Relaxed point defects in SbPS4 (P-1)

Each is one defect in a periodic cell, named by the atoms that it adds and removes. Nearby atoms may have rearranged, and its site needn't be the most stable one. Unless it was free, the lattice is the bulk crystal's, which may come from another functional.

Se in place of one P atom (P23S96Sb24Se, charge +1), loosely relaxed in r2SCAN+rVV10:
144
Lattice="12.6436 -0.1762 -0.0002 -0.5885 13.0009 0.0207 -0.0285 -0.0006 22.477" pbc="T T T"
S 1.709 9.154 0.047
S 8.156 8.976 0.091
S 4.733 10.333 0.236
S 11.04 10.425 0.501
S 4.216 7.151 1.136
P 3.429 9.073 1.159
P 9.79 9.043 1.327
S 7.607 12.21 1.342
S 10.797 7.228 1.371
S 1.327 12.312 1.446
Sb 6.676 9.954 1.926
Sb 0.386 10.064 2.031
S 5.537 1.146 2.243
S 1.395 5.375 2.168
S 11.902 1.106 2.286
S 7.802 5.475 2.253
P 7.235 0.191 2.872
P 0.931 0.3 2.957
S 3.069 9.521 3.113
S 10.857 4.253 3.199
S 9.229 9.432 3.24
S 4.857 4.495 3.32
Sb 3.43 6.639 3.446
Sb 9.734 6.522 3.538
S 8.499 1.634 3.562
S 2.203 1.712 3.685
P 6.504 5.571 3.838
Se 0.212 4.964 3.936
Sb 10.441 -0.045 4.034
Sb 4.163 -0.009 4.054
S 5.934 7.477 4.291
S 6.152 11.771 4.262
S -0.2 11.868 4.313
S -0.091 7.072 4.726
S 7.503 4.828 5.484
S 5.047 1.64 5.741
S 11.343 1.602 5.715
S 2.963 11.894 6.765
S 9.266 11.87 6.77
S 2.821 7.601 6.956
S 9.08 7.822 6.992
S 1.151 4.505 7.134
Sb 6.517 6.555 7.063
P 10.363 0.747 7.329
P 4.063 0.765 7.339
Sb -0.057 6.648 7.257
S 4.661 4.804 7.492
S 10.607 4.887 7.529
Sb 6.668 12.714 7.729
Sb 0.323 12.755 7.722
S 2.408 1.809 7.924
S 8.695 1.815 7.862
S 6.015 9.83 8.207
S -0.435 9.978 8.169
P 3.453 6.227 8.283
P 9.452 6.358 8.348
S 11.626 0.82 8.924
S 5.31 0.873 8.938
S 1.829 5.076 9
S 7.728 5.452 8.97
Sb 3.379 9.453 9.291
Sb 9.635 9.514 9.454
S 4.277 7.15 9.913
S 10.446 7.17 9.951
S 1.223 12.12 9.988
S 7.492 12.119 10.038
P 0.169 10.345 10.078
P 6.462 10.325 10.13
S 1.381 8.927 10.892
S 7.685 9.024 11.102
S 4.722 10.428 11.213
S 7.18 2.512 11.281
S 0.857 2.565 11.281
S 11.167 10.311 11.302
S 10.567 3.853 11.523
S 4.249 3.949 11.562
P 11.797 2.504 12.421
P 5.489 2.598 12.441
S 10.801 0.695 12.502
S 4.493 0.788 12.512
S 7.721 5.698 12.61
S 1.392 5.765 12.575
Sb 8.599 3.408 13.201
Sb 2.267 3.486 13.21
S 10.406 7.57 13.513
S 4.08 7.658 13.473
S 6.754 11.962 13.566
S 0.449 12.064 13.568
P 2.374 6.733 14.122
P 8.704 6.635 14.168
S 12.296 2.961 14.341
S 5.999 3.044 14.359
S 9.681 10.964 14.643
S 3.363 11.057 14.66
Sb 11.704 0.069 14.773
Sb 5.386 0.157 14.786
S 1.146 8.189 14.84
S 7.476 8.081 14.911
P 8.008 12.026 15.169
P 1.69 12.122 15.182
Sb 11.803 6.377 15.283
Sb 5.469 6.46 15.268
S 9.181 5.182 15.51
S 2.829 5.289 15.483
S 9.111 0.905 15.733
S 2.793 0.997 15.754
S 7.019 11.165 16.765
S 0.693 11.251 16.769
S 10.924 8.074 16.93
S 4.584 8.155 16.916
S 12.317 5.293 17.988
S 6.013 5.385 17.951
S 12.239 0.933 18.198
S 5.917 1.031 18.202
Sb 7.937 12.801 18.447
P 5.54 7.281 18.528
Sb 1.607 12.878 18.463
P 11.865 7.199 18.551
Sb 2.295 6.215 18.906
Sb 8.627 6.154 18.889
S 9.862 11.087 18.876
S 3.548 11.172 18.869
S 7.248 8.287 19.054
S 0.942 8.366 19.06
S 9.12 3.234 19.261
S 2.786 3.308 19.296
P 11.136 12.509 19.58
P 4.821 12.594 19.575
S 10.611 7.316 20.149
S 4.294 7.374 20.135
S 6.512 11.621 20.204
S 0.174 11.709 20.225
Sb 11.712 2.757 20.444
Sb 5.385 2.839 20.456
S 10.767 0.515 21.092
S 4.46 0.588 21.098
S 7.7 5.523 21.149
P 8.632 3.679 21.184
P 2.308 3.751 21.223
S 1.395 5.608 21.185
S 7.372 2.343 22.063
S 1.03 2.421 22.082
S 10.31 3.724 22.356
S 3.986 3.761 22.4

Se in place of one P atom (P23S96Sb24Se, charge -1), loosely relaxed in r2SCAN+rVV10:
144
Lattice="12.6436 -0.1762 -0.0002 -0.5885 13.0009 0.0207 -0.0285 -0.0006 22.477" pbc="T T T"
S 1.687 9.068 0.117
S 8.126 8.922 0.158
S 4.665 10.357 0.396
S 10.982 10.471 0.547
S 4.243 7.181 1.303
P 3.376 9.048 1.277
P 9.767 9.066 1.384
S 7.58 12.118 1.37
S 1.304 12.247 1.449
S 10.845 7.315 1.514
Sb 6.656 9.851 2.034
Sb 0.33 9.983 2.097
S 1.395 5.584 2.172
S 5.527 1.062 2.272
S 11.919 1.063 2.297
S 7.826 5.504 2.342
P 7.237 0.124 2.89
P 0.937 0.226 2.961
S 2.92 9.502 3.214
S 9.183 9.523 3.284
S 4.819 4.48 3.402
S 10.89 4.379 3.457
S 8.495 1.579 3.556
Se 0.404 4.281 3.646
Sb 3.372 6.542 3.61
S 2.235 1.603 3.728
P 6.548 5.542 3.842
Sb 10.149 6.779 3.927
Sb 10.435 -0.108 4.039
Sb 3.571 12.876 4.093
S 6.183 11.707 4.305
S -0.211 11.798 4.323
S 5.898 7.417 4.442
S -0.313 7.915 4.677
S 7.451 4.75 5.54
S 5.051 1.581 5.72
S 11.333 1.557 5.709
S 1.158 4.695 5.744
S 9.219 11.85 6.738
S 2.893 11.906 6.785
Sb 0.154 6.722 6.873
S 2.886 7.639 6.923
S 9 7.829 6.987
Sb 6.422 6.386 7.121
S 10.712 4.95 7.166
P 10.328 0.725 7.315
P 4.013 0.794 7.325
S 4.528 4.724 7.542
Sb 6.623 12.707 7.712
Sb 0.32 12.769 7.712
S 8.667 1.809 7.825
S 2.366 1.888 7.826
S 6.013 9.836 8.111
S -0.266 9.946 8.136
P 9.555 6.27 8.182
P 3.245 6.137 8.3
S 11.568 0.777 8.924
S 5.255 0.857 8.939
S 1.594 5.23 8.914
S 7.919 5.287 8.921
Sb 3.417 9.385 9.234
Sb 9.738 9.408 9.266
S 4.276 7.115 9.837
S 10.617 7.103 9.755
P 6.514 10.26 10.037
S 7.513 12.075 9.987
S 1.21 12.183 9.996
P 0.222 10.364 10.075
S 7.761 8.9 10.897
S 1.45 8.988 10.927
S 4.82 10.331 11.179
S 11.185 10.265 11.232
S 7.167 2.506 11.25
S 0.838 2.584 11.255
S 10.543 3.823 11.488
S 4.217 3.887 11.469
P 11.785 2.493 12.406
P 5.465 2.576 12.4
S 4.505 0.743 12.486
S 10.811 0.668 12.49
S 7.718 5.704 12.578
S 1.406 5.793 12.565
Sb 2.261 3.498 13.144
Sb 8.583 3.411 13.155
S 10.41 7.559 13.482
S 4.09 7.653 13.485
S 6.756 11.914 13.591
S 0.438 12.015 13.594
P 8.698 6.64 14.139
P 2.377 6.728 14.132
S 12.276 2.968 14.321
S 5.953 3.053 14.315
S 3.364 11.049 14.672
S 9.69 10.96 14.664
Sb 11.704 0.067 14.766
Sb 5.385 0.152 14.767
S 1.147 8.187 14.85
S 7.471 8.098 14.859
P 8.01 12.015 15.193
P 1.688 12.112 15.198
Sb 11.788 6.392 15.28
Sb 5.464 6.477 15.279
S 9.165 5.201 15.497
S 2.844 5.291 15.492
S 9.1 0.9 15.739
S 2.789 0.993 15.745
S 7.039 11.148 16.8
S 0.708 11.246 16.801
S 10.921 8.088 16.936
S 4.604 8.178 16.932
S 12.311 5.306 18.007
S 5.996 5.396 18.001
S 12.245 0.939 18.238
S 5.924 1.018 18.23
Sb 7.932 12.793 18.486
Sb 1.608 12.88 18.494
P 11.86 7.211 18.561
P 5.539 7.299 18.558
Sb 2.298 6.233 18.948
S 9.87 11.095 18.947
S 3.545 11.177 18.933
Sb 8.62 6.149 18.956
S 7.252 8.294 19.09
S 0.933 8.38 19.082
S 9.12 3.243 19.35
S 2.798 3.331 19.354
P 11.148 12.527 19.63
P 4.826 12.604 19.619
S 10.609 7.344 20.164
S 4.286 7.424 20.157
S 6.517 11.628 20.25
S 0.194 11.729 20.267
Sb 11.72 2.784 20.539
Sb 5.399 2.859 20.543
S 4.469 0.597 21.145
S 10.789 0.525 21.152
S 1.408 5.649 21.228
S 7.716 5.554 21.227
P 8.638 3.703 21.273
P 2.323 3.791 21.278
S 7.372 2.376 22.158
S 1.049 2.468 22.159
S 10.325 3.74 22.441
S 4.008 3.806 22.449

Se in place of one P atom (P23S96Sb24Se, atomic moments summing to 0.6 μB), loosely relaxed in r2SCAN+rVV10:
144
Lattice="12.6436 -0.1762 -0.0002 -0.5885 13.0009 0.0207 -0.0285 -0.0006 22.477" pbc="T T T"
S 1.707 9.117 0.108
S 8.217 8.911 0.168
S 4.754 10.241 0.299
S 11.049 10.463 0.632
S 4.173 7.072 1.179
P 3.425 9.002 1.218
P 9.833 9.033 1.432
S 7.612 12.121 1.383
S 10.927 7.278 1.504
S 1.374 12.249 1.523
Sb 6.706 9.846 1.999
Sb 0.412 9.995 2.13
S 1.413 5.221 2.176
S 5.538 1.039 2.271
S 11.929 1.008 2.302
S 7.901 5.565 2.269
P 7.245 0.105 2.907
P 0.953 0.221 3.012
S 3.071 9.451 3.171
S 10.866 4.256 3.28
S 4.925 4.446 3.315
S 9.223 9.427 3.334
Sb 3.437 6.492 3.505
S 8.495 1.56 3.589
Se 0.317 4.241 3.747
S 2.245 1.606 3.779
P 6.598 5.576 3.765
Sb 10.137 6.625 3.832
Sb 10.44 -0.115 4.062
Sb 3.591 12.883 4.112
S 5.862 7.438 4.286
S 6.182 11.688 4.311
S -0.198 11.795 4.372
S -0.195 7.571 4.626
S 7.512 4.862 5.487
S 5.073 1.586 5.739
S 11.336 1.571 5.718
S 2.91 11.911 6.815
S 9.212 11.88 6.781
S 1.156 4.698 6.853
S 2.906 7.699 6.871
Sb 6.485 6.561 7.011
Sb -0.045 6.895 6.972
S 9.008 7.979 6.974
P 4.036 0.794 7.347
P 10.328 0.758 7.332
S 10.611 5.067 7.275
S 4.638 4.829 7.466
Sb 6.619 12.749 7.723
Sb 0.312 12.802 7.729
S 8.664 1.845 7.833
S 2.398 1.882 7.871
P 3.396 6.258 8.196
P 9.464 6.445 8.234
S 5.946 9.864 8.176
S -0.399 10.06 8.181
S 1.719 5.141 8.784
S 11.574 0.832 8.937
S 7.785 5.495 8.913
S 5.275 0.903 8.955
Sb 3.348 9.459 9.283
Sb 9.641 9.553 9.388
S 10.489 7.227 9.841
S 4.168 7.136 9.884
S 7.458 12.13 10.023
S 1.201 12.21 10.016
P 6.435 10.332 10.095
P 0.158 10.427 10.108
S 1.363 9.015 10.938
S 7.674 9.009 11.015
S 4.713 10.41 11.209
S 7.17 2.526 11.264
S 0.852 2.59 11.27
S 11.135 10.358 11.298
S 4.24 3.946 11.536
S 10.564 3.856 11.504
P 11.795 2.514 12.414
P 5.481 2.603 12.429
S 10.804 0.7 12.494
S 4.492 0.788 12.505
S 7.723 5.705 12.58
S 1.39 5.773 12.567
Sb 8.597 3.418 13.172
Sb 2.266 3.493 13.191
S 10.408 7.572 13.487
S 4.078 7.663 13.463
S 6.748 11.953 13.57
S 0.442 12.053 13.578
P 8.7 6.645 14.139
P 2.37 6.739 14.115
S 12.288 2.973 14.334
S 5.988 3.056 14.346
S 9.679 10.971 14.641
S 3.361 11.062 14.659
Sb 11.7 0.078 14.766
Sb 5.383 0.163 14.778
S 1.142 8.193 14.835
S 7.471 8.095 14.87
P 8.004 12.029 15.172
P 1.686 12.124 15.188
Sb 11.792 6.386 15.272
Sb 5.465 6.471 15.258
S 9.17 5.201 15.491
S 2.83 5.298 15.477
S 9.101 0.908 15.731
S 2.788 1 15.754
S 0.699 11.245 16.777
S 7.022 11.158 16.768
S 10.919 8.081 16.924
S 4.591 8.167 16.907
S 12.298 5.29 17.985
S 5.992 5.384 17.951
S 12.238 0.922 18.205
S 5.914 1.014 18.208
P 11.852 7.195 18.547
P 5.529 7.282 18.525
Sb 7.928 12.79 18.46
Sb 1.601 12.869 18.479
Sb 8.615 6.141 18.911
Sb 2.287 6.208 18.913
S 9.86 11.08 18.895
S 3.543 11.162 18.888
S 7.239 8.279 19.066
S 0.929 8.358 19.066
S 9.113 3.226 19.287
S 2.776 3.299 19.312
P 11.135 12.505 19.593
P 4.818 12.586 19.588
S 10.598 7.322 20.146
S 4.278 7.388 20.126
S 6.51 11.614 20.219
S 0.174 11.706 20.243
Sb 5.385 2.836 20.485
Sb 11.703 2.76 20.479
S 10.769 0.507 21.109
S 4.459 0.579 21.112
P 8.626 3.678 21.211
P 2.305 3.753 21.236
S 7.695 5.523 21.17
S 1.39 5.611 21.191
S 7.365 2.343 22.093
S 1.025 2.432 22.113
S 10.309 3.724 22.381
S 3.986 3.757 22.412

Se in place of one P atom (P23S96Sb24Se, charge +1), loosely relaxed in HSE06:
144
Lattice="12.6436 -0.1762 -0.0002 -0.5885 13.0009 0.0207 -0.0285 -0.0006 22.477" pbc="T T T"
S 8.152 9.011 0.125
S 1.721 9.184 0.083
S 4.757 10.301 0.261
S 11.058 10.4 0.522
S 4.192 7.156 1.165
P 3.433 9.079 1.192
S 10.757 7.233 1.392
P 9.784 9.053 1.355
S 7.564 12.19 1.353
S 1.299 12.293 1.459
Sb 6.672 9.953 1.938
Sb 0.39 10.066 2.038
S 1.406 5.434 2.212
S 5.545 1.148 2.296
S 11.911 1.101 2.332
S 7.81 5.488 2.287
P 7.232 0.165 2.897
P 0.93 0.273 2.979
S 3.076 9.526 3.127
S 10.886 4.31 3.173
S 9.226 9.441 3.249
S 4.856 4.538 3.307
Sb 9.727 6.533 3.531
Sb 3.445 6.659 3.457
S 8.522 1.594 3.551
S 2.221 1.673 3.673
P 6.495 5.602 3.848
Sb 10.446 -0.053 4.032
Se 0.215 5.001 3.957
Sb 4.165 -0.011 4.059
S 5.923 7.49 4.291
S 6.148 11.767 4.28
S -0.205 11.86 4.326
S -0.09 7.048 4.764
S 7.469 4.849 5.491
S 5.022 1.622 5.727
S 11.31 1.58 5.698
S 2.961 11.887 6.775
S 9.272 11.852 6.774
S 2.815 7.602 6.952
S 9.071 7.834 6.98
S 1.18 4.532 7.133
Sb 6.516 6.554 7.063
Sb -0.048 6.634 7.249
P 4.069 0.742 7.329
P 10.368 0.713 7.313
S 4.678 4.835 7.514
S 10.623 4.918 7.509
Sb 6.678 12.705 7.733
Sb 0.337 12.756 7.727
S 2.422 1.78 7.933
S 8.708 1.769 7.874
S 6.019 9.816 8.196
S -0.425 9.97 8.155
P 3.442 6.244 8.272
P 9.458 6.383 8.314
S 11.652 0.82 8.884
S 5.339 0.874 8.904
S 7.748 5.455 8.923
S 1.841 5.093 8.997
Sb 3.399 9.449 9.287
Sb 9.65 9.512 9.446
S 4.249 7.165 9.901
S 10.442 7.188 9.917
P 0.177 10.341 10.044
S 1.202 12.122 9.972
S 7.477 12.11 10.012
P 6.473 10.313 10.097
S 1.413 8.957 10.865
S 7.718 9.041 11.071
S 4.746 10.384 11.19
S 7.164 2.549 11.309
S 0.843 2.606 11.31
S 11.185 10.268 11.275
S 10.54 3.822 11.547
S 4.221 3.919 11.587
S 10.831 0.693 12.525
S 4.519 0.789 12.538
P 11.793 2.511 12.456
P 5.484 2.604 12.477
S 1.421 5.748 12.589
S 7.749 5.674 12.62
Sb 8.59 3.405 13.207
Sb 2.255 3.487 13.218
S 4.072 7.658 13.521
S 10.396 7.566 13.551
S 6.728 11.965 13.606
S 0.421 12.066 13.607
P 2.373 6.712 14.144
P 8.704 6.609 14.184
S 12.292 2.973 14.352
S 5.998 3.055 14.372
S 9.672 11.008 14.63
S 3.352 11.101 14.643
Sb 11.694 0.076 14.778
Sb 5.377 0.163 14.791
S 1.121 8.16 14.815
S 7.453 8.049 14.882
P 8.006 12.059 15.182
P 1.687 12.154 15.193
Sb 11.797 6.378 15.282
Sb 5.462 6.458 15.27
S 9.187 5.179 15.517
S 2.83 5.286 15.493
S 9.11 0.92 15.73
S 2.792 1.012 15.75
S 7.05 11.183 16.777
S 0.725 11.27 16.781
S 4.614 8.134 16.904
S 10.956 8.055 16.917
S 12.313 5.277 17.987
S 6.011 5.368 17.95
S 12.241 0.933 18.184
S 5.922 1.033 18.188
Sb 7.93 12.8 18.448
P 5.537 7.245 18.515
P 11.861 7.163 18.537
Sb 1.601 12.881 18.462
Sb 8.617 6.145 18.887
Sb 2.284 6.206 18.898
S 9.839 11.12 18.893
S 3.525 11.209 18.884
S 7.235 8.242 19.071
S 0.927 8.319 19.083
S 9.116 3.22 19.253
S 2.787 3.294 19.281
P 11.136 12.531 19.557
P 4.821 12.62 19.552
S 10.581 7.311 20.106
S 4.266 7.366 20.093
S 6.499 11.621 20.16
S 0.165 11.708 20.179
Sb 5.379 2.841 20.447
Sb 11.704 2.755 20.433
S 10.799 0.53 21.08
S 4.492 0.608 21.086
S 7.726 5.522 21.126
P 2.305 3.743 21.184
P 8.63 3.673 21.153
S 1.416 5.6 21.153
S 7.346 2.38 22.049
S 1.005 2.452 22.058
S 10.304 3.693 22.322
S 3.976 3.733 22.362

Se in place of one P atom (P23S96Sb24Se, atomic moments summing to 0.6 μB), loosely relaxed in HSE06:
144
Lattice="12.6436 -0.1762 -0.0002 -0.5885 13.0009 0.0207 -0.0285 -0.0006 22.477" pbc="T T T"
S 1.74 9.161 0.117
S 8.231 8.929 0.227
S 4.81 10.222 0.264
S 11.075 10.413 0.662
S 4.176 7.094 1.166
P 3.466 9.027 1.206
S 7.577 12.131 1.364
P 9.831 9.033 1.504
S 1.343 12.243 1.511
S 10.904 7.28 1.581
Sb 6.712 9.884 1.99
S 1.398 5.278 2.15
Sb 0.429 10.003 2.116
S 11.946 1.036 2.333
S 5.552 1.085 2.304
S 7.894 5.493 2.319
P 7.252 0.121 2.9
P 0.954 0.212 3.015
S 3.148 9.495 3.142
S 10.883 4.271 3.279
S 4.869 4.493 3.328
S 9.209 9.461 3.364
S 8.539 1.569 3.512
Sb 3.504 6.594 3.495
S 2.256 1.592 3.743
Se 0.354 4.323 3.713
P 6.57 5.56 3.767
Sb 10.158 6.596 3.878
Sb 10.445 -0.083 4.031
Sb 3.6 12.917 4.097
S 5.853 7.442 4.245
S 6.196 11.741 4.31
S -0.206 11.804 4.356
S -0.241 7.568 4.694
S 7.438 4.863 5.508
S 5.04 1.591 5.723
S 11.295 1.568 5.695
S 2.908 11.915 6.796
S 9.218 11.869 6.77
S 1.099 4.714 6.93
S 2.856 7.7 6.899
Sb 6.421 6.53 7.021
Sb -0.108 6.868 7
S 8.934 8.005 6.977
P 10.325 0.729 7.305
P 4.032 0.777 7.324
S 10.554 5.118 7.253
S 4.601 4.843 7.52
Sb 6.627 12.739 7.714
Sb 0.306 12.806 7.718
S 8.665 1.8 7.839
S 2.395 1.853 7.867
P 3.357 6.285 8.22
P 9.399 6.488 8.208
S 5.931 9.862 8.168
S -0.444 10.062 8.155
S 1.702 5.178 8.834
S 11.596 0.841 8.883
S 5.293 0.896 8.908
S 7.74 5.506 8.879
Sb 3.342 9.474 9.259
Sb 9.617 9.561 9.396
S 10.42 7.237 9.821
S 4.144 7.181 9.883
S 7.431 12.125 9.994
S 1.155 12.203 9.983
P 6.418 10.331 10.067
P 0.133 10.417 10.055
S 1.358 9.027 10.873
S 7.67 9.034 10.996
S 4.707 10.398 11.178
S 0.841 2.634 11.29
S 7.161 2.558 11.292
S 11.133 10.317 11.27
S 10.537 3.833 11.519
S 4.219 3.921 11.564
P 11.793 2.531 12.438
S 10.837 0.709 12.513
S 4.522 0.795 12.534
P 5.484 2.614 12.465
S 7.758 5.694 12.585
S 1.431 5.767 12.577
Sb 8.593 3.426 13.174
Sb 2.26 3.501 13.192
S 10.409 7.583 13.523
S 4.086 7.671 13.514
S 6.716 11.936 13.623
S 0.414 12.068 13.631
P 8.711 6.634 14.149
P 2.386 6.722 14.135
S 12.285 2.999 14.335
S 5.997 3.074 14.356
S 9.679 11.025 14.623
S 3.352 11.115 14.647
Sb 11.685 0.1 14.769
Sb 5.378 0.169 14.784
S 7.457 8.075 14.836
S 1.137 8.166 14.821
Sb 5.481 6.472 15.248
P 8.004 12.056 15.19
P 1.685 12.162 15.214
Sb 11.794 6.392 15.266
S 9.184 5.21 15.493
S 2.854 5.292 15.476
S 9.084 0.923 15.728
S 2.787 1.019 15.771
S 7.081 11.156 16.793
S 0.747 11.257 16.805
S 4.639 8.13 16.903
S 10.964 8.064 16.912
S 6.021 5.349 17.943
S 12.296 5.27 17.964
S 12.248 0.893 18.202
S 5.954 0.997 18.2
P 5.546 7.221 18.514
P 11.862 7.156 18.528
Sb 7.949 12.769 18.473
Sb 1.613 12.863 18.495
Sb 8.628 6.122 18.912
Sb 2.291 6.184 18.884
S 3.539 11.192 18.925
S 9.853 11.083 18.951
S 7.238 8.215 19.095
S 0.934 8.298 19.082
S 9.123 3.198 19.29
S 2.845 3.284 19.267
P 11.151 12.503 19.592
P 4.846 12.601 19.576
S 4.261 7.338 20.082
S 10.59 7.306 20.104
S 6.526 11.597 20.18
S 0.186 11.689 20.212
Sb 11.72 2.741 20.455
Sb 5.429 2.83 20.485
S 10.82 0.516 21.11
S 4.532 0.598 21.112
S 1.422 5.566 21.131
P 2.341 3.722 21.166
P 8.66 3.667 21.194
S 7.752 5.514 21.154
S 1.052 2.413 22.032
S 7.375 2.38 22.101
S 10.344 3.692 22.348
S 4.003 3.732 22.359

Se in place of one P atom (P23S96Sb24Se, charge -1), relaxed in HSE06:
144
Lattice="12.6436 -0.1762 -0.0002 -0.5885 13.0009 0.0207 -0.0285 -0.0006 22.477" pbc="T T T"
S 1.705 9.109 0.142
S 8.136 8.94 0.202
S 4.71 10.31 0.399
S 11.011 10.423 0.566
S 4.209 7.18 1.332
P 3.39 9.058 1.301
P 9.774 9.061 1.427
S 7.54 12.095 1.382
S 10.828 7.307 1.547
S 1.278 12.229 1.459
Sb 6.666 9.849 2.046
Sb 0.348 9.981 2.104
S 1.413 5.607 2.235
S 5.543 1.075 2.325
S 11.921 1.052 2.347
S 7.83 5.499 2.378
P 7.238 0.099 2.916
P 0.935 0.201 2.98
S 2.945 9.533 3.211
S 9.188 9.535 3.299
S 4.81 4.523 3.404
S 8.523 1.539 3.543
S 10.924 4.429 3.454
Sb 3.404 6.581 3.634
S 2.256 1.568 3.703
Se 0.421 4.307 3.672
P 6.538 5.571 3.852
Sb 10.167 6.792 3.938
Sb 10.441 -0.115 4.045
Sb 3.578 12.888 4.1
S 6.177 11.704 4.318
S -0.208 11.793 4.332
S 5.9 7.432 4.435
S -0.333 7.89 4.702
S 7.405 4.768 5.552
S 11.305 1.532 5.698
S 5.03 1.565 5.711
S 1.137 4.745 5.743
S 9.222 11.834 6.749
S 2.899 11.893 6.788
Sb 0.145 6.744 6.871
S 2.89 7.649 6.91
S 8.984 7.857 6.973
S 10.719 4.998 7.142
Sb 6.409 6.391 7.121
P 10.334 0.693 7.306
P 4.022 0.761 7.315
S 4.542 4.756 7.558
Sb 6.639 12.699 7.705
Sb 0.334 12.765 7.711
S 2.378 1.842 7.836
S 8.681 1.767 7.839
P 9.546 6.31 8.14
S 6.021 9.831 8.09
S -0.259 9.936 8.118
P 3.239 6.165 8.272
S 11.6 0.777 8.887
S 5.287 0.855 8.901
S 1.6 5.231 8.86
S 7.925 5.302 8.861
Sb 3.428 9.387 9.218
Sb 9.751 9.409 9.252
S 10.589 7.121 9.726
S 4.245 7.135 9.815
P 6.523 10.252 9.995
P 0.231 10.351 10.034
S 7.491 12.072 9.959
S 1.181 12.18 9.975
S 7.791 8.927 10.864
S 1.487 9.017 10.898
S 4.837 10.291 11.141
S 11.204 10.213 11.2
S 7.151 2.541 11.283
S 0.822 2.627 11.283
S 10.513 3.79 11.513
S 4.188 3.856 11.495
P 11.779 2.502 12.443
P 5.458 2.584 12.438
S 4.533 0.745 12.512
S 10.844 0.668 12.515
S 7.752 5.685 12.588
S 1.437 5.777 12.579
Sb 2.252 3.5 13.147
Sb 8.572 3.411 13.16
S 10.401 7.56 13.534
S 4.08 7.655 13.539
S 6.728 11.916 13.633
S 0.41 12.02 13.636
P 8.696 6.617 14.161
P 2.375 6.705 14.157
S 12.268 2.982 14.334
S 5.944 3.069 14.33
S 9.68 11.007 14.653
S 3.354 11.097 14.661
Sb 11.696 0.077 14.769
Sb 5.377 0.16 14.771
S 7.444 8.068 14.831
S 1.119 8.156 14.828
P 1.686 12.149 15.212
P 8.007 12.051 15.205
Sb 11.781 6.386 15.279
Sb 5.458 6.475 15.28
S 9.163 5.202 15.513
S 2.843 5.292 15.51
S 9.095 0.919 15.732
S 2.785 1.014 15.739
S 7.073 11.171 16.814
S 0.742 11.27 16.816
S 4.636 8.15 16.926
S 10.953 8.059 16.926
S 12.304 5.279 18.01
S 5.991 5.369 18.006
S 12.241 0.943 18.22
S 5.924 1.024 18.213
P 11.854 7.165 18.55
P 5.534 7.253 18.549
Sb 7.925 12.799 18.485
Sb 1.601 12.889 18.493
Sb 2.287 6.217 18.941
S 3.52 11.22 18.95
Sb 8.61 6.135 18.953
S 9.845 11.133 18.96
S 7.236 8.24 19.112
S 0.918 8.325 19.098
S 9.114 3.223 19.346
S 2.795 3.308 19.345
P 4.826 12.634 19.596
P 11.146 12.553 19.605
S 10.581 7.329 20.123
S 4.254 7.407 20.116
S 6.505 11.63 20.198
S 0.182 11.73 20.215
Sb 11.711 2.783 20.536
Sb 5.396 2.861 20.542
S 10.824 0.541 21.142
S 4.509 0.617 21.139
P 8.637 3.693 21.246
P 2.319 3.777 21.245
S 7.747 5.549 21.205
S 1.43 5.635 21.197
S 7.347 2.411 22.149
S 1.022 2.498 22.142
S 10.317 3.705 22.414
S 3.996 3.772 22.418
